Relaxed structures: amorphous Si54H46 at 1.951 g/cm³

A learned potential made each cell by melting and quenching, and DFT then relaxed it at 0 K.

A cell of the glass, at a fixed density (H68Si80), relaxed in r2SCAN+rVV10:
148
Lattice="12.5373 0 0 0 12.5373 0 0 0 12.5373" pbc="T T T"
Si 8.663 11.421 0.021
H 5.779 4.753 0.209
Si 7.327 6.958 0.262
Si 2.443 1.023 0.405
Si 12.118 11.623 0.534
Si 10.295 0.436 0.635
Si 5.815 1.531 0.569
H 10.458 7.224 0.631
H 3.585 5.625 0.697
Si 3.569 11.537 0.847
Si 4.487 4.46 0.882
H 6.876 2.512 0.956
Si 9.777 4.246 1.009
Si 6.356 9.016 0.96
H 1.394 3.092 1.059
Si 2.244 9.684 1.094
H 11.474 10.387 1.08
H 7.035 6.087 1.426
H 0.827 9.907 1.465
H 0.586 12.116 1.509
H 2.031 6.749 1.8
H 2.236 1.3 1.855
Si 11.787 4.973 1.896
H 8.948 7.482 1.945
Si 7.779 10.6 1.982
Si 4.817 0.321 2.336
Si 0.862 3.438 2.398
Si 2.763 7.89 2.399
H 12.093 8.074 2.542
H 7.072 4.374 2.634
Si 5.026 7.947 2.559
Si 8.388 3.703 2.756
Si 10.424 0.622 2.931
H 5.582 6.616 2.871
Si 4.71 3.944 3.136
Si 6.822 12.293 3.244
H 3.925 1.064 3.263
H 5.442 2.671 3.308
Si 12.035 6.796 3.307
Si 8.772 7.627 3.403
Si 8.342 1.504 3.504
H 2.052 12.125 3.454
Si 12.306 1.825 3.612
H 2.629 5.728 3.615
Si 9.104 9.875 3.737
Si 2.522 4.247 3.803
H 7.371 7.296 3.757
Si 11.075 11.087 3.791
H 5.41 4.962 3.962
H 0.763 6.518 4.031
H 6.842 9.632 4.237
H 4.687 10.631 4.173
H 0.65 8.874 4.389
Si 5.409 9.344 4.357
Si 1.324 0.343 4.514
Si 2.105 8.616 4.458
H 2.674 9.995 4.561
Si 9.498 4.468 4.654
Si 10.276 6.625 4.75
H 6.803 11.815 4.652
H 8.169 1.729 4.969
H 8.341 10.282 4.953
Si 11.225 3.033 5.295
H 5.05 3.114 5.537
H 5.728 0.8 5.555
Si 0.041 11.274 5.611
H 7.903 8.119 5.949
Si 10.14 11.752 5.875
Si 2.214 3.74 6.003
H 6.57 4.836 5.971
Si 2.692 1.013 6.245
Si 4.838 1.807 6.191
H 12.35 8.035 6.229
Si 7.954 4.508 6.397
Si 2.908 7.703 6.438
H 2.974 12.037 6.383
Si 9.253 7.818 6.5
Si 5.077 8.587 6.501
Si 10.15 1.457 6.582
Si 0.075 4.273 6.699
H 12.178 5.708 6.697
H 7.152 1.58 6.818
H 7.949 12.203 6.832
H 6.035 7.506 6.854
Si 12.443 9.346 6.936
H 4.772 5.389 7.096
Si 3.277 5.471 7.087
H 4.606 11.633 7.218
Si 10.211 9.805 7.262
Si 8.185 2.456 7.393
H 2.592 10.556 7.358
Si 11.87 0.24 7.541
H 5.2 1.999 7.609
Si 5.469 10.544 7.749
Si 8.989 5.967 7.843
H 10.319 5.306 7.92
Si 2.009 9.284 7.871
Si 1.377 1.23 8.136
Si 7.466 11.608 8.113
H 0.42 6.882 8.597
H 10.77 7.888 8.597
H 7.471 8.335 8.568
Si 0.76 3.417 8.764
H 10.832 2.694 9.03
H 3.639 2.054 9.102
Si 2.564 4.817 9.206
H 8.479 6.101 9.231
Si 9.309 10.68 9.151
H 3.656 7.204 9.269
H 5.175 0.831 9.418
H 3.042 11.34 9.364
H 5.469 3.52 9.545
Si 11.842 7.349 9.467
Si 10.948 12.219 9.598
Si 6.605 0.544 9.691
Si 7.998 2.355 9.681
Si 3.211 8.559 9.689
Si 2.014 12.294 9.85
Si 4.065 3.218 9.925
Si 6.917 8.468 9.949
Si 5.062 9.855 9.905
H 0.016 3.347 10.05
H 10.473 4.458 10.044
Si 10.212 1.863 10.1
H 6.53 5.27 10.159
H 2.163 5.819 10.224
H 7.637 3.592 10.428
H 2.8 0.554 10.829
Si 10.97 5.655 10.752
Si 0.145 11.232 10.829
Si 6.156 6.5 10.889
Si 0.016 8.892 11.031
Si 8.715 9.567 11.05
H 4.689 6.53 11.116
H 9.793 8.604 11.391
Si 2.162 8.404 11.695
Si 6.711 12.355 11.847
H 1.341 4.709 12
H 2.537 7.025 12.098
Si 5.245 10.598 12.083
Si 3.979 2.592 12.168
H 11.665 8.741 12.21
H 1.118 1.106 12.279
Si 10.689 2.508 12.254
H 12.168 2.653 12.386
Si 0.114 5.467 12.353
Si 9.534 6.314 12.432
H 0.436 6.9 12.484

A cell of the glass, at a fixed density (H68Si80), relaxed in r2SCAN+rVV10:
148
Lattice="12.5373 0 0 0 12.5373 0 0 0 12.5373" pbc="T T T"
Si 11.512 12.034 0.11
Si 7.479 12.292 0.123
Si 4.882 7.887 0.621
Si 8.396 10.183 0.628
H 6.804 4.205 0.658
Si 2.433 4.854 0.668
H 5.595 1.704 0.838
Si 7.221 8.138 0.891
Si 4.369 2.539 0.989
H 0.878 10.572 1.215
H 10.283 7.881 1.32
H 0.03 8.516 1.314
H 1.467 1.312 1.448
H 9.889 5.521 1.38
Si 3.745 11.81 1.39
H 9.562 1.412 1.624
H 2.366 3.649 1.559
H 11.683 12.08 1.576
H 4.744 3.757 1.749
H 12.046 5.444 1.796
Si 8.191 0.97 2.043
H 7.385 2.214 2.007
Si 3.091 8.306 2.021
Si 2.119 10.357 1.977
Si 2.811 1.275 2.091
Si 12 2.916 2.134
H 8.628 10.419 2.079
H 10.867 3.825 2.363
H 6.358 5.23 2.366
Si 2.213 6.248 2.649
H 0.683 3.558 2.697
H 8.986 3.572 2.707
Si 10.789 7.86 2.712
H 6.359 10.487 2.651
H 6.046 0.32 2.84
H 10.206 10.925 2.9
Si 12.445 6.216 2.996
Si 5.348 11.544 2.961
H 10.799 0.096 3.12
Si 7.762 7.759 3.139
H 5.857 2.917 3.213
H 9.401 7.256 3.275
H 12.497 10.333 3.334
H 1.905 10.809 3.378
Si 11.09 9.985 3.591
Si 11.481 1.269 3.661
Si 6.982 5.66 3.651
H 5.591 8.441 3.892
Si 8.759 4.202 4.023
Si 4.11 8.289 4.076
Si 8.316 0.444 4.387
Si 2.507 1.762 4.357
H 10.024 4.927 4.391
H 10.505 1.988 4.53
H 2.324 3.249 4.454
H 1.392 8.808 4.478
H 8.757 10.339 4.546
Si 5.827 2.869 4.695
Si 3.434 6.172 4.713
H 7.162 12.164 4.866
H 9.514 12.287 4.917
H 12.069 3.584 4.988
Si 12.144 5.062 5.009
Si 7.931 9.193 4.969
H 3.553 9.3 4.985
H 10.861 10.028 5.044
Si 0.622 0.658 5.111
Si 4.644 11.508 5.133
H 0.913 11.741 5.052
H 11.916 7.827 5.231
Si 5.406 5.105 5.253
H 9.931 6.946 5.332
H 3.208 11.154 5.301
Si 7.99 2.51 5.397
Si 4.437 1.253 5.488
H 1.051 5.203 5.683
Si 0.695 8.333 5.703
H 11.354 5.639 6.11
Si 6.051 9.892 6.099
Si 9.218 7.78 6.331
H 5.374 8.572 6.289
H 0.139 1.024 6.463
Si 1.933 6.469 6.461
H 11.723 10.97 6.706
H 10.273 8.567 7.039
H 3.507 9.853 6.995
H 0.075 3.442 7.117
H 9.548 11.077 7.06
Si 0.241 10.059 7.21
H 10.585 4.13 7.428
Si 6.008 5.699 7.447
H 1.457 10.88 7.461
H 1.819 0.432 7.735
Si 4.396 1.848 7.679
Si 7.855 2.691 7.713
Si 8.248 6.368 7.924
H 1.938 8.339 8.018
Si 3.313 8.909 8.115
Si 6.637 10.619 8.18
Si 5.796 3.551 8.346
Si 9.388 4.342 8.272
Si 0.835 3.44 8.396
Si 8.872 11.175 8.39
H 10.208 1.373 8.547
Si 2.258 1.618 8.524
H 11.095 6.183 8.474
H 12.337 1.09 8.561
Si 5.546 0.066 8.699
Si 1.628 5.61 8.663
Si 4.829 7.294 8.656
Si 8.805 0.936 8.875
H 11.129 11.685 9.1
Si 12.141 9.03 9.176
Si 12.182 6.71 9.359
H 6.632 0.666 9.526
H 12.367 3.303 9.489
Si 11.852 0.294 9.713
H 9.78 4.237 9.709
Si 6.297 8.828 9.656
Si 8.345 7.769 9.835
Si 9.926 9.57 9.818
Si 3.304 6.386 10.162
Si 3.199 9.921 10.195
Si 4.047 12.085 10.307
Si 5.453 3.214 10.601
H 2.48 7.57 10.584
Si 2.457 1.083 10.761
H 6.016 1.874 10.907
Si 1.025 9.742 10.919
Si 8.46 1.321 11.163
Si 0.814 12.013 11.271
Si 10.705 1.277 11.483
H 7.995 2.694 11.482
Si 3.298 3.121 11.534
Si 5.046 9.447 11.511
H 12.243 4.128 11.738
Si 11.99 6.33 11.654
Si 7.982 6.572 11.8
Si 6.371 4.862 11.928
H 0.936 2.114 12.086
H 9.783 4.093 12.054
Si 10.432 10.038 12.068
Si 4.297 5.86 12.235
Si 5.265 11.657 12.198
Si 12.182 2.776 12.371
Si 9.945 5.531 12.424
Si 12.205 8.506 12.383
H 1.14 5.477 12.521

A cell of the glass, at a fixed density (H68Si80), relaxed in r2SCAN+rVV10:
148
Lattice="12.5373 0 0 0 12.5373 0 0 0 12.5373" pbc="T T T"
Si 11.557 0.375 0.022
Si 4.214 5.033 0.135
H 0.696 8.816 0.083
H 7.729 11.212 0.106
Si 3.884 10.506 0.181
H 10.488 11.901 0.191
Si 8.221 9.82 0.271
Si 8.232 2.057 0.351
H 1.834 2.487 0.429
Si 2.579 12.362 0.575
Si 12.079 9.491 0.725
Si 4.328 1.349 0.785
H 1.196 5.761 0.818
H 9.012 0.988 1.032
H 2.407 7.996 1.239
H 0.006 10.793 1.298
H 5.406 0.489 1.377
H 11.732 4.773 1.375
Si 4.709 3.466 1.761
H 1.816 12.174 1.828
Si 7.025 3.274 1.927
Si 5.125 9.958 2.041
H 0.602 2.029 2.112
Si 8.229 5.261 2.144
H 10.718 6.976 2.066
H 0.862 7.554 2.144
Si 5.182 7.668 2.141
H 6.382 10.709 2.223
Si 11.877 0.889 2.277
Si 11.023 8.389 2.413
Si 9.028 9.524 2.377
H 10.569 12.167 2.628
H 10.937 1.962 2.689
H 3.827 7.396 2.667
H 8.246 12.501 2.794
H 2.273 3.341 2.895
Si 11.942 4.854 2.851
H 2.315 5.774 2.853
Si 1.051 6.49 3.15
H 2.2 9.72 3.136
H 7.126 2.505 3.204
H 4.245 3.677 3.161
H 6.42 12.468 3.157
H 3.475 0.873 3.328
Si 0.86 3.109 3.273
Si 6.818 6.617 3.329
Si 9.304 11.609 3.282
H 9.101 1.483 3.662
H 11.72 8.43 3.718
Si 3.504 10.205 3.682
H 1.7 11.896 3.655
Si 9.828 4.726 3.843
Si 7.905 8.478 4.015
H 3.633 6.533 4.084
Si 0.394 12.425 4.07
Si 3.772 12.388 4.374
H 1.161 7.142 4.473
Si 9.304 2.584 4.622
H 12.165 11.286 4.604
Si 6.074 12.18 4.565
H 5.641 4.238 4.821
H 10.819 10.089 4.907
Si 0.567 1.879 5.209
H 1.493 4.845 5.207
Si 6.066 5.607 5.248
Si 6.498 9.91 5.237
H 6.782 0.703 5.323
H 4.636 2.271 5.255
H 8.057 2.665 5.437
Si 4.081 6.683 5.482
Si 4.328 9.048 5.527
Si 9.816 11.025 5.475
H 3.011 0.207 5.59
Si 9.374 7.704 5.637
H 12.49 9.192 5.678
Si 10.987 1.992 6.1
Si 9.811 5.444 6.087
H 12.312 6.832 6.066
H 1.665 1.966 6.211
Si 11.579 8.123 6.18
Si 2.401 5.315 6.31
H 1.419 11.673 6.415
Si 8.349 9.593 6.604
Si 4.688 2.19 6.746
H 8.067 12.352 6.719
Si 7.655 5.189 6.84
H 1.681 8.33 6.967
Si 10.934 12.392 6.992
H 10.965 2.962 7.208
Si 4.179 10.322 7.428
Si 5.03 0.033 7.621
Si 0.544 11.601 7.621
Si 3.103 3.63 7.719
H 12.31 4.478 7.718
Si 1.8 7.025 7.671
Si 6.375 3.521 7.785
Si 7.335 0.105 7.982
H 0.497 10.176 8.011
H 2.807 10.424 8.025
H 10.024 12.435 8.167
H 1.873 3.141 8.382
Si 10.979 8.351 8.412
H 0.59 6.786 8.493
Si 9.021 9.605 8.777
Si 4.66 4.836 8.941
H 7.652 11.547 8.928
Si 7.897 2.142 8.976
Si 11.528 4.513 8.976
Si 7.936 6.118 8.975
H 1.052 1.702 9.099
Si 3.697 7.047 9.092
Si 5.065 8.98 9.124
Si 1.547 0.325 9.329
Si 10.232 6.382 9.295
H 12.032 8.853 9.343
H 11 1.446 9.5
Si 10.16 2.679 9.49
Si 3.903 0.201 9.637
Si 7.267 8.273 9.597
H 11.582 11.266 9.591
H 0.014 4.53 10.067
Si 10.221 10.997 10.118
H 0.743 7.709 10.367
H 2.306 2.691 10.646
Si 4.767 10.762 10.622
H 9.657 12.293 10.57
H 6.199 11.14 10.736
Si 2.079 7.221 10.792
Si 7.609 4.753 10.897
Si 7.197 1.197 11.01
Si 5.325 3.992 10.959
H 7.568 12.307 10.98
Si 4.958 1.687 11.104
H 0.833 10.682 11.305
H 0.013 2.774 11.463
Si 10.359 7.063 11.537
Si 0.939 12.165 11.458
Si 9.475 3.451 11.555
Si 1.408 3.182 11.717
Si 10.298 9.425 11.796
Si 7.062 8.038 11.909
H 10.95 1.588 11.972
H 10.506 4.298 12.236
Si 1.962 5.355 12.153
H 11.635 6.603 12.17
Si 8.401 6.252 12.535
Si 4.991 7.203 12.477
Si 3.012 8.414 12.495

A cell of the glass, at a fixed density (H68Si79), relaxed in r2SCAN+rVV10:
147
Lattice="12.4864 0 0 0 12.4864 0 0 0 12.4864" pbc="T T T"
H 0.021 9.778 0.105
H 7.044 11.841 0.147
Si 1.156 0.613 0.599
Si 8.405 5.234 0.609
H 12.413 12.301 0.718
Si 11.824 3.879 1.025
H 3.831 4.695 1.041
H 10.984 6.987 0.995
Si 9.393 10.03 1.128
H 4.333 10.377 1.077
H 2.292 12.259 1.056
Si 4.614 1.262 1.19
Si 6.403 2.688 1.208
H 12.145 5.306 1.206
Si 9.64 1.239 1.315
H 10.537 10.976 1.311
Si 6.52 6.288 1.441
Si 5.553 9.583 1.354
H 1.939 10.217 1.423
Si 7.344 11.09 1.386
H 2.194 3.434 1.477
Si 9.639 3.537 1.569
H 4.85 12.362 1.663
Si 1.024 2.578 1.823
Si 5.086 4.508 1.82
Si 1.994 8.775 1.759
H 10.992 1.002 1.931
H 3.531 1.827 2.034
H 1.012 5.649 2.039
H 3.297 8.506 2.425
H 5.338 8.848 2.615
H 0.179 11.662 2.561
Si 8.158 0.221 2.832
Si 9.277 8.609 2.935
H 3.032 6.084 3.024
H 11.112 5.879 3.066
H 3.124 0.022 3.262
Si 7.311 7.326 3.317
Si 7.069 2.183 3.35
Si 1.593 5.958 3.364
H 4.557 10.832 3.419
Si 0.648 8.04 3.527
Si 8.816 3.676 3.679
Si 10.968 7.239 3.669
H 3.151 3.463 3.825
H 11.024 10.458 3.847
Si 12.138 11.435 3.928
H 8.973 12.029 3.881
Si 4.437 4.199 4.015
Si 1.008 2.262 4.083
H 2.616 10.275 4.056
Si 2.761 0.844 4.434
H 6.474 11.806 4.432
H 4.761 7.243 4.612
Si 5.444 10.735 4.601
Si 8.079 5.655 4.696
H 1.067 8.776 4.834
Si 11.749 1.014 4.916
Si 0.904 4.39 4.952
Si 6.583 8.766 5.033
Si 1.53 10.579 5.015
Si 8.824 9.311 5.116
Si 9.92 2.381 5.16
Si 5.874 2.791 5.211
Si 4.042 6.105 5.27
H 1.995 12.243 5.271
H 2.651 6.643 5.401
Si 9.656 7.181 5.595
Si 11.243 4.124 5.835
Si 4.362 1.221 6.029
H 10.626 5.468 5.986
H 9.694 12.165 6.051
H 9.086 1.902 6.299
H 0.141 7.523 6.269
H 11.458 10.525 6.269
Si 6.877 4.58 6.407
Si 9.989 10.77 6.472
Si 4.504 11.436 6.572
Si 12.217 1.174 7.206
Si 1.427 4.797 7.184
Si 2.37 10.642 7.217
Si 4.896 5.486 7.314
Si 6.289 8.478 7.304
H 7.422 11.405 7.336
H 6.47 0.994 7.377
Si 0.759 7.018 7.532
Si 12.175 3.424 7.787
Si 9.644 6.653 7.832
H 10.981 0.725 7.898
Si 6.227 10.701 7.887
Si 3.317 1.778 7.988
Si 8.552 4.59 8.023
Si 1.574 0.198 8.184
H 9.293 3.329 8.252
Si 3.293 4.098 8.264
Si 4.482 7.528 8.316
Si 2.381 8.509 8.275
H 8.588 1.086 8.476
Si 7.151 1.438 8.615
H 6.976 2.908 8.655
H 4.431 1.266 8.836
Si 7.776 7.605 8.849
Si 9.859 10.739 8.774
H 11.314 3.622 8.96
Si 11.524 7.112 9.052
H 5.823 5.371 9.212
H 10.382 12.053 9.217
H 8.465 10.675 9.272
H 5.075 3.521 9.467
H 1.21 0.064 9.616
H 2.918 4.534 9.639
H 3.325 11.479 9.592
Si 7.243 5.503 9.68
H 4.819 7.479 9.765
Si 11.04 9.186 9.988
H 9.978 4.675 10.17
Si 6.102 10.731 10.203
Si 6.308 0.539 10.579
H 9.561 1.593 10.596
H 12.41 2.559 10.592
Si 2.271 8.916 10.585
H 3.102 1.135 10.673
Si 11.128 5.502 10.659
Si 3.828 10.624 10.714
Si 7.355 8.832 10.772
H 8.181 2.969 10.926
Si 5.061 3.638 10.952
H 0.472 11.515 11.002
Si 0.332 10.057 11.155
Si 0.077 3.832 11.336
H 4.291 4.855 11.309
H 9.162 11.791 11.331
H 11.36 0.254 11.352
Si 4.323 1.501 11.426
H 1.523 4.186 11.393
Si 7.288 3.988 11.529
Si 9.929 0.552 11.585
H 7.324 0.927 11.593
H 1.339 0.967 11.662
H 4.613 7.469 11.731
Si 9.469 8.8 11.663
H 3.563 11.427 11.935
H 0.511 6.939 12.119
Si 1.918 7.401 12.322
Si 5.922 7.855 12.319
Si 10.054 6.676 12.356
H 2.784 6.205 12.468

A cell of the glass, at a fixed density (H68Si80), relaxed in r2SCAN+rVV10:
148
Lattice="12.5373 0 0 0 12.5373 0 0 0 12.5373" pbc="T T T"
Si 9.283 4.625 0.08
H 9.312 6.112 0.121
Si 12.398 12.375 0.098
Si 10.042 0.16 0.344
H 4.115 2.674 0.33
H 9.143 8.199 0.411
Si 11.448 3.901 0.526
Si 7.265 1.695 0.665
Si 12.221 6.045 0.768
H 2.633 12.442 0.901
H 1.108 6.187 1.185
Si 5.777 6.389 1.214
Si 11.492 9.515 1.374
H 0.331 12.102 1.482
Si 3.661 7.34 1.581
Si 3.206 9.624 1.568
Si 8.059 3.623 1.736
Si 6.495 9.761 1.769
H 2.825 4.613 1.863
Si 8.445 0.371 2.146
H 5.019 3.468 2.067
Si 11.082 7.41 2.24
H 2.714 2.248 2.328
H 11.857 1.302 2.365
Si 6.038 4.486 2.426
Si 1.044 9.703 2.434
Si 11.487 2.726 2.522
H 8.823 5.464 2.68
Si 6.942 7.714 2.72
H 2.349 0.114 2.763
H 2.998 6.863 2.823
Si 2.579 3.603 2.927
Si 4.709 10.668 2.942
Si 8.129 10.795 2.93
H 4.696 12.156 2.92
H 5.668 1.643 3
Si 10.427 10.743 2.987
H 10.828 12.176 3.088
Si 9.045 6.833 3.219
Si 9.469 3.166 3.542
Si 1.439 11.738 3.48
H 0.053 5.325 3.619
Si 0.451 3.898 3.785
Si 0.056 8.103 3.842
H 0.222 12.526 3.769
Si 8.428 1.296 4.286
Si 6.171 1.872 4.395
H 9.713 4.336 4.43
H 4.642 6.476 4.445
Si 5.604 7.6 4.65
Si 5.975 4.181 4.71
H 2.557 6.61 4.731
H 11.293 1.142 4.829
H 2.093 11.437 4.774
H 3.31 0.51 4.911
Si 3.717 3.757 4.931
Si 4.375 9.537 4.917
Si 11.257 9.675 4.852
H 0.368 3.602 5.242
H 2.932 9.343 5.217
Si 7.744 10.435 5.236
H 11.117 6.545 5.425
Si 1.324 7.055 5.412
Si 4.161 1.55 5.533
Si 9.626 6.669 5.482
H 1.03 1.398 5.67
Si 12.258 0.738 5.881
H 2.928 4.614 5.853
Si 9.385 8.93 5.96
Si 8.73 12.387 6.035
H 0.743 5.896 6.134
H 5.406 12.148 6.105
Si 12.42 10.989 6.315
H 10.164 12.096 6.303
H 1.521 8.163 6.373
H 1.266 10.476 6.424
Si 5.698 10.716 6.351
H 3.296 7.219 6.467
H 9.698 3.703 6.573
Si 6.732 4.835 6.815
Si 6.281 7.093 6.825
Si 8.994 4.959 6.938
H 3.266 11.544 6.911
H 4.181 1.33 6.991
H 1.964 2.697 7.054
H 11.51 4.527 7.261
H 1.327 0.231 7.613
H 6.171 0.799 7.558
Si 4.107 7.059 7.685
H 12.148 7.667 7.693
H 11.828 10.784 7.67
Si 7.617 0.895 7.823
H 8.035 2.322 7.815
Si 11.31 1.366 7.906
H 10.077 2.183 7.913
Si 1.899 3.701 8.143
Si 2.483 11.966 8.099
Si 9.414 9.208 8.215
Si 5.544 3.531 8.333
Si 12.396 4.675 8.444
H 10.599 12.452 8.361
Si 7.249 8.381 8.497
Si 3.746 4.965 8.596
H 0.733 9.352 8.61
Si 5.693 10.094 8.607
H 4.603 1.751 8.827
Si 0.201 6.936 8.839
H 1.675 7.121 8.856
H 10.338 8.269 8.9
Si 9.235 5.337 9.23
Si 3.824 8.846 9.156
Si 1.811 10.113 9.289
Si 9.895 11.228 9.272
Si 3.543 0.88 9.524
H 11.754 3.961 9.587
H 10.556 5.834 9.688
Si 12.434 1.386 9.891
Si 8.111 12.512 9.904
H 3.482 5.195 10.043
H 0.112 12.456 9.96
Si 1.929 2.433 10.073
H 12.171 7.473 10.099
Si 7.807 6.899 10.199
H 11.039 11.021 10.203
Si 6.305 11.227 10.532
Si 6.162 3.776 10.572
Si 8.513 3.674 10.677
H 11.307 1.705 10.804
H 9.311 9.601 11.006
Si 4.649 7.864 11.092
Si 4.633 0.034 11.313
H 2.079 3.194 11.343
Si 8.804 1.519 11.444
Si 6.025 5.987 11.394
Si 1.127 10.727 11.438
H 2.553 5.533 11.738
H 1.528 7.72 11.697
Si 8.478 8.534 11.658
H 12.176 3.293 11.924
H 12.05 6.622 11.943
H 0.78 9.413 12.023
Si 6.335 9.407 12.003
Si 5.279 2.129 12.117
Si 2.735 6.967 12.092
H 0.547 1.132 12.34
H 9.417 11.427 12.369
H 11.144 9.772 12.494
Si 3.074 11.347 12.528

A cell of the glass, at a fixed density (H68Si80), relaxed in r2SCAN+rVV10:
148
Lattice="12.5373 0 0 0 12.5373 0 0 0 12.5373" pbc="T T T"
H 1.117 4.431 0.076
H 5.118 4.324 0.309
H 4.705 6.72 0.425
H 0.921 6.518 0.646
Si 0.621 7.97 0.621
H 2.935 12.251 0.565
H 7.697 3.279 0.731
Si 7.7 6.387 0.654
Si 10.028 6.835 0.677
H 5.712 8.824 0.744
Si 2.665 9.035 0.726
H 3.39 1.674 0.942
H 12.334 2.443 0.884
Si 11.07 3.225 0.87
Si 1.92 11.211 0.857
H 5.107 0.08 0.984
Si 6.016 1.242 1.108
Si 8.236 0.635 1.265
Si 1.801 4.381 1.393
H 3.015 5.249 1.379
Si 11.025 10.798 1.536
Si 8.702 10.916 1.536
Si 11.238 8.485 1.817
H 3.534 8.669 1.879
H 4.859 10.643 1.893
Si 2.487 2.26 1.962
Si 10.879 5.165 2.111
H 1.349 1.329 2.209
Si 9.504 2.32 2.203
H 6.152 3.838 2.252
Si 7.265 6.045 2.935
Si 5.932 2.581 3.012
Si 0.431 5.097 3.146
Si 5.621 11.068 3.085
H 5.891 5.538 3.22
Si 1.518 11.017 3.181
H 5.564 12.53 3.311
Si 8.929 4.434 3.396
H 5.475 8.192 3.511
Si 7.703 10.147 3.505
Si 11.86 11.829 3.519
H 3.169 6.478 3.604
Si 11.043 1.508 3.683
Si 3.769 2.652 3.851
Si 6.843 8.034 4.14
Si 11.351 8.462 4.081
Si 1.807 6.708 4.163
Si 1.067 8.916 4.205
H 4.62 10.55 4.207
H 3.37 3.939 4.479
Si 7.736 2.695 4.616
Si 12.12 3.436 4.588
H 11.198 7.091 4.63
Si 3.301 11.516 4.654
Si 10.791 10.44 5.141
Si 9.379 1.024 5.206
H 3.41 8.498 5.245
Si 8.653 11.355 5.239
H 4.257 5.444 5.337
Si 10.212 4.548 5.357
H 8.919 7.434 5.405
H 0.933 1 5.471
Si 3.917 1.032 5.472
H 1.817 6.397 5.62
H 1.286 9.32 5.624
H 3.276 10.593 5.798
H 2.719 1.08 6.336
Si 0.352 2.104 6.288
H 9.603 3.589 6.329
Si 6.675 3.644 6.431
Si 5.319 5.504 6.366
Si 9.673 6.599 6.391
Si 6.129 7.675 6.39
H 11.536 10.415 6.426
H 1.616 11.931 6.499
Si 3.935 8.336 6.622
H 5.91 10.637 6.58
H 10.896 7.362 6.738
H 2.172 4.498 6.809
Si 5.464 1.768 7.024
Si 10.842 1.236 7.086
H 12.01 4.907 7.059
Si 7.257 11.073 7.066
H 3.146 7.281 7.307
H 8.318 1.224 7.402
H 3.771 9.589 7.405
H 1.063 9.883 7.521
Si 1.844 3.306 7.652
H 4.67 5.417 7.705
H 9.58 9.267 7.777
Si 1.246 11.323 7.797
Si 7.142 0.588 8.073
H 0.535 7.955 8.133
Si 7.869 3.961 8.411
Si 8.524 6.157 8.394
H 10.921 10.808 8.449
Si 3.863 2.57 8.478
Si 9.999 2.879 8.485
Si 11.489 4.657 8.45
Si 8.386 9.744 8.549
Si 11.683 12.082 8.503
Si 7.031 7.873 8.553
H 11.018 7.75 8.809
H 4.392 3.851 9.02
H 3.176 5.791 9.223
H 2.43 8.837 9.313
Si 10.515 6.506 9.449
Si 1.181 8.045 9.468
H 5.931 11.006 9.456
Si 2.849 11.458 9.477
Si 0.804 4.03 9.615
H 4.204 7.251 9.748
H 1.757 1.259 9.829
H 5.329 0.535 10.134
Si 3.891 0.908 10.077
Si 1.988 5.948 10.115
Si 4.764 10.308 10.072
Si 5.361 8.062 10.187
Si 7.594 1.186 10.292
Si 9.082 11.133 10.294
Si 6.756 3.376 10.407
H 9.364 7.982 10.476
Si 9.827 1.86 10.55
Si 11.62 0.405 10.678
Si 0.806 1.987 10.727
H 1.998 11.194 10.68
H 4.816 5.581 10.834
Si 10.133 9.181 10.958
H 3.49 3.597 11.245
Si 12.431 9.029 11.172
H 6.973 0.318 11.311
Si 4.835 4.212 11.388
H 3.542 1.25 11.474
Si 10.159 3.957 11.502
Si 11.408 5.944 11.462
H 2.503 6.076 11.502
H 4.642 10.837 11.463
H 7.543 8.91 11.92
H 3.337 8.668 11.98
Si 7.725 10.389 12.026
H 1.477 2.032 12.05
Si 7.984 4.277 12.187
H 6.371 10.967 12.219
Si 12.384 11.236 12.182
H 9.806 9.077 12.416
H 8.928 0.716 12.474
H 5.732 2.111 12.48
Si 5.822 7.584 12.467
